Relaxed crystal structures

Pd8Zn (I4/mmm), relaxed in r2SCAN:
{"group": "I4/mmm", "cell": {"a": 8.286, "c": 3.859}, "sites": [["Zn", "2a", 0, 0, 0], ["Pd", "8h", 0.3361, 0.3361, 0], ["Pd", "8i", 0.3308, 0, 0]]}

Pd3Cd (I4/mmm), no spin, relaxed in r2SCAN:
{"group": "I4/mmm", "cell": {"a": 3.999, "c": 7.937}, "sites": [["Cd", "2a", 0, 0, 0], ["Pd", "2b", 0, 0, 0.5], ["Pd", "4d", 0, 0.5, 0.25]]}

PdZn (P213), no spin, relaxed in r2SCAN:
{"group": "P2_13", "cell": {"a": 4.862}, "sites": [["Pd", "4a", 0.1521, 0.1521, 0.1521], ["Zn", "4a", 0.8452, 0.8452, 0.8452]]}
